Relaxed structures from a DFT study of BH2OC(CH3)(CHC(CH3)(O)) adsorbed on Ru(10-15)

They can include metastable forms and reference structures, such as a clean host or a free molecule. Learned potentials proposed many of the starting structures, and made any amorphous part.

A slab (BC5H9O2Ru80), relaxed in rev-vdW-DF2 with the first 40 atoms held:
97
Lattice="12.5651 0 0 -1.1695 10.7792 0 0 0 25" pbc="T T F"
Ru 6.883 0.747 6
Ru 6.591 3.442 6
Ru 6.299 6.136 6
Ru 6.006 8.831 6
Ru 0.308 0.034 6.134
Ru 0.016 2.728 6.134
Ru -0.276 5.423 6.134
Ru -0.569 8.118 6.134
Ru 4.544 1.856 6.803
Ru 4.252 4.551 6.803
Ru 3.96 7.246 6.803
Ru 3.667 9.941 6.803
Ru 10.535 1.143 6.937
Ru 10.242 3.838 6.937
Ru 9.95 6.533 6.937
Ru 9.657 9.227 6.937
Ru 2.498 0.271 7.607
Ru 2.205 2.966 7.607
Ru 1.913 5.661 7.607
Ru 1.621 8.355 7.607
Ru 8.196 2.252 7.741
Ru 7.903 4.947 7.741
Ru 7.611 7.642 7.741
Ru 7.318 10.337 7.741
Ru 0.159 1.381 8.411
Ru -0.134 4.075 8.411
Ru -0.426 6.77 8.411
Ru -0.718 9.465 8.411
Ru 6.149 0.667 8.544
Ru 5.857 3.362 8.544
Ru 5.564 6.057 8.544
Ru 5.272 8.752 8.544
Ru 10.385 2.49 9.214
Ru 10.092 5.185 9.214
Ru 9.8 7.88 9.214
Ru 9.508 10.574 9.214
Ru 3.81 1.777 9.348
Ru 3.518 4.471 9.348
Ru 3.225 7.166 9.348
Ru 2.933 9.861 9.348
Ru 8.346 0.904 10.012
Ru 8.052 3.599 10.008
Ru 7.765 6.295 10.007
Ru 7.476 8.99 10.002
Ru 1.763 0.207 10.107
Ru 1.476 2.886 10.116
Ru 1.184 5.581 10.13
Ru 0.89 8.269 10.111
Ru 5.984 2.01 10.807
Ru 5.707 4.705 10.793
Ru 5.424 7.401 10.791
Ru 5.111 10.093 10.791
Ru 11.978 1.29 10.922
Ru 11.669 4.006 10.922
Ru 11.378 6.695 10.93
Ru 11.077 9.379 10.929
Ru 3.339 5.811 11.644
Ru 3.063 8.489 11.62
Ru 3.944 0.407 11.652
Ru 9.624 2.414 11.728
Ru 3.637 3.115 11.653
Ru 9.341 5.103 11.736
Ru 8.746 10.491 11.731
Ru 9.055 7.8 11.756
Ru 1.266 4.244 12.323
Ru 0.984 6.908 12.321
Ru 1.549 1.58 12.376
Ru 0.728 9.595 12.356
Ru 7.544 0.81 12.476
Ru 7.247 3.492 12.473
Ru 6.962 6.209 12.471
Ru 6.701 8.882 12.463
Ru 11.793 2.643 13.095
Ru 11.578 5.395 13.08
Ru 11.281 8.017 13.09
Ru 5.033 4.637 13.23
Ru 4.753 7.305 13.227
Ru 11.033 10.759 13.159
Ru 5.329 1.95 13.267
Ru 4.479 9.998 13.276
B 2.299 10.52 13.787
H 1.325 9.51 13.953
H 3.2 9.739 14.446
C 1.92 1.483 14.53
O 3.182 0.799 14.684
H 2.943 3.341 14.908
C 0.794 0.589 14.982
O 11.66 2.304 15.031
H 1.185 3.425 15.229
C 12.036 1.037 15.26
C 2.073 2.786 15.297
H -0.074 10.445 15.491
H 10.071 0.27 15.67
C 11.081 0.24 16.105
H 10.231 9.974 16.207
H 2.259 2.56 16.364
H 11.025 0.697 17.108

A slab (BC5H9O2Ru80), relaxed in rev-vdW-DF2 with the first 40 atoms held:
97
Lattice="12.5651 0 0 -1.1695 10.7792 0 0 0 25" pbc="T T F"
Ru 6.883 0.747 6
Ru 6.591 3.442 6
Ru 6.299 6.136 6
Ru 6.006 8.831 6
Ru 0.308 0.034 6.134
Ru 0.016 2.728 6.134
Ru -0.276 5.423 6.134
Ru -0.569 8.118 6.134
Ru 4.544 1.856 6.803
Ru 4.252 4.551 6.803
Ru 3.96 7.246 6.803
Ru 3.667 9.941 6.803
Ru 10.535 1.143 6.937
Ru 10.242 3.838 6.937
Ru 9.95 6.533 6.937
Ru 9.657 9.227 6.937
Ru 2.498 0.271 7.607
Ru 2.205 2.966 7.607
Ru 1.913 5.661 7.607
Ru 1.621 8.355 7.607
Ru 8.196 2.252 7.741
Ru 7.903 4.947 7.741
Ru 7.611 7.642 7.741
Ru 7.318 10.337 7.741
Ru 0.159 1.381 8.411
Ru -0.134 4.075 8.411
Ru -0.426 6.77 8.411
Ru -0.718 9.465 8.411
Ru 6.149 0.667 8.544
Ru 5.857 3.362 8.544
Ru 5.564 6.057 8.544
Ru 5.272 8.752 8.544
Ru 10.385 2.49 9.214
Ru 10.092 5.185 9.214
Ru 9.8 7.88 9.214
Ru 9.508 10.574 9.214
Ru 3.81 1.777 9.348
Ru 3.518 4.471 9.348
Ru 3.225 7.166 9.348
Ru 2.933 9.861 9.348
Ru 8.339 0.904 10.011
Ru 8.052 3.596 10.004
Ru 7.761 6.293 10.011
Ru 7.469 8.989 9.996
Ru 1.76 0.203 10.121
Ru 1.472 2.886 10.117
Ru 1.184 5.579 10.123
Ru 0.894 8.276 10.134
Ru 5.991 2.02 10.786
Ru 5.709 4.701 10.794
Ru 5.42 7.405 10.794
Ru 5.123 10.087 10.78
Ru 11.984 1.308 10.913
Ru 11.674 4.006 10.925
Ru 11.378 6.689 10.935
Ru 11.091 9.37 10.93
Ru 3.929 0.431 11.623
Ru 3.054 8.515 11.648
Ru 9.625 2.408 11.723
Ru 3.632 3.096 11.659
Ru 9.33 5.096 11.741
Ru 3.338 5.813 11.65
Ru 9.042 7.805 11.746
Ru 8.733 10.489 11.726
Ru 1.262 4.241 12.33
Ru 0.991 6.909 12.328
Ru 0.706 9.609 12.338
Ru 1.537 1.526 12.401
Ru 7.528 0.813 12.473
Ru 7.274 3.522 12.465
Ru 6.952 6.203 12.474
Ru 6.708 8.883 12.462
Ru 11.812 2.64 13.104
Ru 11.58 5.385 13.084
Ru 11.297 8.016 13.085
Ru 10.946 10.736 13.104
Ru 5.03 4.631 13.231
Ru 4.742 7.312 13.233
Ru 5.313 1.925 13.292
Ru 4.453 9.991 13.277
B 4.122 0.364 14.342
O 2.786 0.096 14.633
C 1.745 1.103 14.573
H 4.556 1.527 14.864
H 3.624 10.085 14.851
C 0.512 0.367 15.02
O 11.596 2.276 15.027
H 2.911 2.906 15.011
C 11.81 0.973 15.246
C 2.083 2.318 15.428
H 9.748 0.437 15.513
H 1.207 2.972 15.512
H -0.47 10.204 15.547
C 10.717 0.275 16.007
H 9.734 9.976 16.091
H 2.363 1.977 16.443
H 10.654 0.71 17.019

A slab (BC5H9O2Ru80), relaxed in rev-vdW-DF2 with the first 40 atoms held:
97
Lattice="12.5651 0 0 -1.1695 10.7792 0 0 0 25" pbc="T T F"
Ru 6.883 0.747 6
Ru 6.591 3.442 6
Ru 6.299 6.136 6
Ru 6.006 8.831 6
Ru 0.308 0.034 6.134
Ru 0.016 2.728 6.134
Ru -0.276 5.423 6.134
Ru -0.569 8.118 6.134
Ru 4.544 1.856 6.803
Ru 4.252 4.551 6.803
Ru 3.96 7.246 6.803
Ru 3.667 9.941 6.803
Ru 10.535 1.143 6.937
Ru 10.242 3.838 6.937
Ru 9.95 6.533 6.937
Ru 9.657 9.227 6.937
Ru 2.498 0.271 7.607
Ru 2.205 2.966 7.607
Ru 1.913 5.661 7.607
Ru 1.621 8.355 7.607
Ru 8.196 2.252 7.741
Ru 7.903 4.947 7.741
Ru 7.611 7.642 7.741
Ru 7.318 10.337 7.741
Ru 0.159 1.381 8.411
Ru -0.134 4.075 8.411
Ru -0.426 6.77 8.411
Ru -0.718 9.465 8.411
Ru 6.149 0.667 8.544
Ru 5.857 3.362 8.544
Ru 5.564 6.057 8.544
Ru 5.272 8.752 8.544
Ru 10.385 2.49 9.214
Ru 10.092 5.185 9.214
Ru 9.8 7.88 9.214
Ru 9.508 10.574 9.214
Ru 3.81 1.777 9.348
Ru 3.518 4.471 9.348
Ru 3.225 7.166 9.348
Ru 2.933 9.861 9.348
Ru 8.342 0.904 9.998
Ru 8.038 3.618 10.001
Ru 7.759 6.299 10.016
Ru 7.473 8.994 10.013
Ru 1.762 0.191 10.116
Ru 1.476 2.888 10.123
Ru 1.185 5.582 10.118
Ru 0.894 8.275 10.116
Ru 5.991 2.02 10.791
Ru 5.702 4.709 10.772
Ru 5.422 7.4 10.798
Ru 5.117 10.084 10.798
Ru 11.981 1.292 10.942
Ru 11.686 3.982 10.939
Ru 11.382 6.691 10.932
Ru 11.095 9.383 10.949
Ru 3.916 0.426 11.641
Ru 3.631 3.133 11.626
Ru 9.637 2.451 11.687
Ru 9.334 5.116 11.73
Ru 3.348 5.812 11.652
Ru 9.038 7.79 11.744
Ru 3.056 8.506 11.661
Ru 8.744 10.503 11.771
Ru 1.576 1.544 12.344
Ru 1.28 4.224 12.338
Ru 0.976 6.928 12.329
Ru 0.7 9.618 12.337
Ru 7.554 0.804 12.458
Ru 7.298 3.459 12.519
Ru 6.971 6.201 12.47
Ru 6.668 8.861 12.473
Ru 11.871 2.64 13.121
Ru 11.598 5.364 13.088
Ru 11.312 8.018 13.091
Ru 11.065 10.743 13.115
Ru 4.736 7.345 13.228
Ru 4.427 9.979 13.223
Ru 5.283 1.897 13.282
Ru 4.987 4.626 13.267
H 10.28 0.023 13.585
B 9.899 1.409 13.579
O 8.648 1.429 14.324
H 10.9 1.911 14.403
C 7.858 2.695 14.51
H 9.542 4.011 14.909
C 6.561 2.187 15.058
O 5.408 4.327 15.176
C 5.41 2.988 15.322
C 8.612 3.667 15.388
H 6.624 1.235 15.599
H 7.977 4.545 15.58
H 3.308 2.801 15.753
C 4.271 2.443 16.146
H 4.265 1.345 16.17
H 8.861 3.19 16.355
H 4.369 2.817 17.18

A slab (BC5H9O2Ru80), relaxed in rev-vdW-DF2 with the first 40 atoms held:
97
Lattice="12.5651 0 0 -1.1695 10.7792 0 0 0 25" pbc="T T F"
Ru 6.883 0.747 6
Ru 6.591 3.442 6
Ru 6.299 6.136 6
Ru 6.006 8.831 6
Ru 0.308 0.034 6.134
Ru 0.016 2.728 6.134
Ru -0.276 5.423 6.134
Ru -0.569 8.118 6.134
Ru 4.544 1.856 6.803
Ru 4.252 4.551 6.803
Ru 3.96 7.246 6.803
Ru 3.667 9.941 6.803
Ru 10.535 1.143 6.937
Ru 10.242 3.838 6.937
Ru 9.95 6.533 6.937
Ru 9.657 9.227 6.937
Ru 2.498 0.271 7.607
Ru 2.205 2.966 7.607
Ru 1.913 5.661 7.607
Ru 1.621 8.355 7.607
Ru 8.196 2.252 7.741
Ru 7.903 4.947 7.741
Ru 7.611 7.642 7.741
Ru 7.318 10.337 7.741
Ru 0.159 1.381 8.411
Ru -0.134 4.075 8.411
Ru -0.426 6.77 8.411
Ru -0.718 9.465 8.411
Ru 6.149 0.667 8.544
Ru 5.857 3.362 8.544
Ru 5.564 6.057 8.544
Ru 5.272 8.752 8.544
Ru 10.385 2.49 9.214
Ru 10.092 5.185 9.214
Ru 9.8 7.88 9.214
Ru 9.508 10.574 9.214
Ru 3.81 1.777 9.348
Ru 3.518 4.471 9.348
Ru 3.225 7.166 9.348
Ru 2.933 9.861 9.348
Ru 8.351 0.902 10.005
Ru 8.055 3.597 10.013
Ru 7.762 6.295 10.013
Ru 7.468 8.988 10.015
Ru 1.77 0.199 10.113
Ru 1.479 2.886 10.125
Ru 1.186 5.59 10.129
Ru 0.894 8.275 10.118
Ru 6.003 2.018 10.788
Ru 5.705 4.706 10.786
Ru 5.406 7.41 10.788
Ru 5.108 10.094 10.792
Ru 11.966 1.297 10.926
Ru 11.671 3.991 10.93
Ru 11.377 6.69 10.931
Ru 11.084 9.386 10.923
Ru 3.936 0.435 11.634
Ru 3.34 5.795 11.622
Ru 9.63 2.411 11.741
Ru 3.645 3.13 11.654
Ru 9.335 5.1 11.74
Ru 9.046 7.788 11.749
Ru 3.057 8.512 11.673
Ru 8.742 10.487 11.757
Ru 1.563 1.55 12.326
Ru 1.282 4.227 12.324
Ru 0.959 6.913 12.339
Ru 6.997 6.227 12.447
Ru 0.705 9.639 12.375
Ru 7.566 0.83 12.466
Ru 7.251 3.501 12.471
Ru 6.685 8.938 12.469
Ru 11.887 2.651 13.075
Ru 11.566 5.338 13.079
Ru 11.237 8.027 13.078
Ru 10.973 10.757 13.077
Ru 5.349 1.922 13.225
Ru 5.042 4.616 13.294
Ru 4.716 7.257 13.294
Ru 4.449 10.032 13.277
B 2.399 9.013 13.802
H 1.246 9.748 14.018
H 3.137 9.986 14.438
H 1.878 5.243 14.543
O 2.183 7.894 14.681
C 3.177 6.94 14.91
O 5.458 5.148 15.196
C 2.527 5.655 15.342
C 5.564 6.456 15.43
H 7.715 6.492 15.367
C 4.448 7.349 15.454
H 3.249 4.894 15.649
H 4.598 8.35 15.864
C 6.894 6.899 15.977
H 6.98 7.993 16.01
H 1.865 5.893 16.194
H 7.009 6.494 16.997

A slab (BC5H9O2Ru80), relaxed in rev-vdW-DF2 with the first 40 atoms held:
97
Lattice="12.5651 0 0 -1.1695 10.7792 0 0 0 25" pbc="T T F"
Ru 6.883 0.747 6
Ru 6.591 3.442 6
Ru 6.299 6.136 6
Ru 6.006 8.831 6
Ru 0.308 0.034 6.134
Ru 0.016 2.728 6.134
Ru -0.276 5.423 6.134
Ru -0.569 8.118 6.134
Ru 4.544 1.856 6.803
Ru 4.252 4.551 6.803
Ru 3.96 7.246 6.803
Ru 3.667 9.941 6.803
Ru 10.535 1.143 6.937
Ru 10.242 3.838 6.937
Ru 9.95 6.533 6.937
Ru 9.657 9.227 6.937
Ru 2.498 0.271 7.607
Ru 2.205 2.966 7.607
Ru 1.913 5.661 7.607
Ru 1.621 8.355 7.607
Ru 8.196 2.252 7.741
Ru 7.903 4.947 7.741
Ru 7.611 7.642 7.741
Ru 7.318 10.337 7.741
Ru 0.159 1.381 8.411
Ru -0.134 4.075 8.411
Ru -0.426 6.77 8.411
Ru -0.718 9.465 8.411
Ru 6.149 0.667 8.544
Ru 5.857 3.362 8.544
Ru 5.564 6.057 8.544
Ru 5.272 8.752 8.544
Ru 10.385 2.49 9.214
Ru 10.092 5.185 9.214
Ru 9.8 7.88 9.214
Ru 9.508 10.574 9.214
Ru 3.81 1.777 9.348
Ru 3.518 4.471 9.348
Ru 3.225 7.166 9.348
Ru 2.933 9.861 9.348
Ru 8.348 0.908 10.013
Ru 8.052 3.593 9.998
Ru 7.746 6.294 10.006
Ru 7.47 8.991 10.007
Ru 1.77 0.194 10.112
Ru 1.473 2.886 10.118
Ru 1.179 5.58 10.116
Ru 0.896 8.278 10.117
Ru 6.009 2.001 10.789
Ru 5.711 4.717 10.781
Ru 5.422 7.403 10.797
Ru 5.131 10.101 10.798
Ru 11.973 1.296 10.939
Ru 11.684 4 10.946
Ru 11.398 6.693 10.911
Ru 11.107 9.384 10.942
Ru 3.624 3.119 11.608
Ru 3.331 5.826 11.647
Ru 3.928 0.431 11.659
Ru 9.64 2.405 11.735
Ru 9.354 5.099 11.681
Ru 9.056 7.8 11.704
Ru 3.058 8.509 11.66
Ru 8.752 10.489 11.744
Ru 1.576 1.536 12.328
Ru 1.296 4.219 12.331
Ru 0.978 6.92 12.333
Ru 0.737 9.641 12.323
Ru 7.563 0.796 12.465
Ru 7.324 3.52 12.522
Ru 6.966 6.202 12.514
Ru 6.679 8.919 12.465
Ru 11.887 2.641 13.093
Ru 11.57 5.363 13.131
Ru 11.309 8.039 13.122
Ru 11.016 10.751 13.094
Ru 5.256 1.97 13.245
Ru 4.941 4.588 13.221
Ru 4.709 7.358 13.239
Ru 4.445 10.017 13.224
B 10.092 6.63 14.23
C 7.959 4.474 14.52
C 7.659 5.929 14.562
H 9.018 4.234 14.658
H 10.763 5.44 14.657
O 5.749 3.431 14.85
C 7.117 3.364 14.81
O 8.838 6.709 14.774
H 10.768 7.726 14.761
H 8.752 2.03 15.296
H 7.133 1.281 15.412
H 6.483 7.466 15.529
C 7.704 2.205 15.58
H 5.723 5.837 15.57
C 6.675 6.385 15.63
H 7.102 6.21 16.634
H 7.667 2.444 16.657
